Relaxed surfaces of Rb2I2K (P4/nmm)

Miller indices refer to the conventional cell with roughly a = 5.2 Å, c = 20.8 Å. A slab's termination, or an adsorbate's site, needn't be the most stable one. Unless it was free, the lattice is the bulk crystal's, which may come from another functional.

A (001) slab (4 I, 2 K and 4 Rb atoms), relaxed in r2SCAN+rVV10 with the first 4 atoms held:
10
Lattice="5.1653 0 0 0 5.1653 0 0 0 33.1782" pbc="T T F"
Rb 3.874 3.874 14.167
I 1.291 1.291 14.263
I 3.874 3.874 17.84
Rb 1.291 1.291 17.901
K 3.874 3.874 7.817
K 1.291 1.291 10.715
I 1.291 1.291 21.533
Rb 3.874 3.874 21.524
Rb 1.291 1.291 25.148
I 3.874 3.874 25.186

A (001) slab (4 I, 2 K and 4 Rb atoms), relaxed in r2SCAN+rVV10:
10
Lattice="5.1653 0 0 0 5.1653 0 0 0 33.0385" pbc="T T F"
I 1.291 1.291 7.926
Rb 3.874 3.874 7.934
I 3.874 3.874 11.546
Rb 1.291 1.291 11.61
K 3.874 3.874 15.095
K 1.291 1.291 17.943
Rb 3.874 3.874 21.429
I 1.291 1.291 21.492
Rb 1.291 1.291 25.104
I 3.874 3.874 25.113

A (110) slab (12 I, 6 K and 12 Rb atoms), relaxed in r2SCAN+rVV10:
30
Lattice="7.3048 0 0 0 20.7319 0 0 0 23.2048" pbc="T T F"
I 0 1.835 7.94
I 3.652 5.42 7.913
I 0 15.312 7.913
I 3.652 18.897 7.94
Rb 3.652 1.796 7.972
Rb 0 5.464 7.975
Rb 3.652 15.268 7.975
Rb 0 18.936 7.972
K 3.652 8.914 8.183
K 0 11.818 8.183
Rb 0 1.777 11.602
I 3.652 1.852 11.602
I 0 5.388 11.602
Rb 3.652 5.501 11.602
K 0 8.913 11.602
K 3.652 11.819 11.602
Rb 0 15.231 11.602
I 3.652 15.343 11.602
I 0 18.879 11.602
Rb 3.652 18.955 11.602
K 3.652 8.914 15.022
K 0 11.818 15.022
Rb 3.652 1.796 15.233
Rb 0 5.464 15.23
Rb 3.652 15.268 15.23
Rb 0 18.936 15.233
I 0 1.835 15.264
I 3.652 5.42 15.292
I 0 15.312 15.292
I 3.652 18.897 15.264

A (111) slab (12 I, 6 K and 12 Rb atoms), relaxed in r2SCAN+rVV10 with the first 10 atoms held:
30
Lattice="7.3048 0 0 3.6524 21.0511 0 0 0 26.0918" pbc="T T F"
K 3.652 7.897 11.547
K 7.305 10.619 12.026
Rb 3.652 14.02 12.626
I 7.305 14.115 12.642
I 3.652 17.637 13.263
Rb 7.305 17.697 13.274
I 3.652 0.246 13.908
Rb 7.305 0.185 13.897
I 7.305 3.768 14.528
Rb 3.652 3.862 14.545
K 7.305 8.592 8.199
K 3.652 11.394 8.691
I 3.652 14.833 9.021
Rb 7.305 14.751 9.07
I 7.305 18.319 9.671
Rb 3.652 18.372 9.706
Rb 3.652 0.851 10.327
I 7.305 0.87 10.311
Rb 7.305 4.443 10.912
I 3.652 4.408 10.971
K 7.305 7.275 14.825
K 3.652 10.086 15.445
Rb 7.305 13.441 16.202
I 3.652 13.463 16.277
Rb 3.652 17.037 16.838
I 7.305 17 16.867
I 3.652 20.58 17.502
Rb 7.305 20.608 17.464
I 3.652 3.108 18.085
Rb 7.305 3.054 18.081

A (113) slab (16 I, 8 K and 16 Rb atoms), relaxed in r2SCAN+rVV10:
40
Lattice="7.3048 0 0 3.6524 23.4493 0 0 0 30.756" pbc="T T F"
I 3.652 12.647 7.93
Rb 7.305 12.726 7.943
I 7.305 15.848 9.649
Rb 3.652 15.811 9.678
K 7.305 7.537 10.033
Rb 3.652 10.92 11.101
I 7.305 10.926 11.075
I 3.652 19.021 11.352
Rb 7.305 19.01 11.388
K 7.305 3.486 11.86
K 3.652 6.144 12.9
I 3.652 14.094 12.884
Rb 7.305 14.146 12.879
I 7.305 22.137 13.128
Rb 3.652 22.2 13.119
I 3.652 9.345 14.405
Rb 7.305 9.273 14.388
K 3.652 1.843 14.597
Rb 3.652 17.322 14.573
I 7.305 17.343 14.632
I 7.305 12.488 16.124
K 7.305 4.54 16.159
Rb 3.652 12.51 16.183
I 3.652 20.487 16.351
Rb 7.305 20.558 16.368
Rb 3.652 7.632 17.637
I 7.305 7.695 17.628
K 7.305 0.238 17.856
I 3.652 15.738 17.872
Rb 7.305 15.686 17.877
K 3.652 2.897 18.896
I 3.652 10.811 19.404
Rb 7.305 10.822 19.368
Rb 3.652 18.912 19.655
I 7.305 18.906 19.681
K 7.305 22.295 20.723
Rb 3.652 14.021 21.078
I 7.305 13.984 21.107
Rb 7.305 17.105 22.813
I 3.652 17.185 22.826

A (112) slab (12 I, 6 K and 12 Rb atoms), relaxed in r2SCAN+rVV10 with the first 10 atoms held:
30
Lattice="7.3048 0 0 0 21.9811 0 0 0 27.6132" pbc="T T F"
Rb 0 16.038 12.636
I 3.652 15.98 12.615
K 0 5.439 12.774
K 3.652 8.046 13.692
Rb 3.652 19.427 13.83
I 0 19.485 13.85
Rb 0 11.303 14.84
I 3.652 11.393 14.872
I 3.652 0.878 15.039
Rb 0 0.968 15.071
I 3.652 13.901 8.021
Rb 0 13.966 8.014
I 0 17.33 9.206
Rb 3.652 17.298 9.234
Rb 0 20.721 10.437
I 3.652 20.755 10.42
K 0 9.155 10.53
I 0 12.58 11.357
Rb 3.652 12.558 11.388
I 0 2.154 11.62
Rb 3.652 2.203 11.641
I 0 14.746 16.044
Rb 3.652 14.785 16.053
K 3.652 4.156 16.408
K 0 6.765 16.942
Rb 0 18.167 17.234
I 3.652 18.198 17.275
Rb 3.652 21.603 18.438
I 0 21.566 18.51
K 0 2.961 19.408
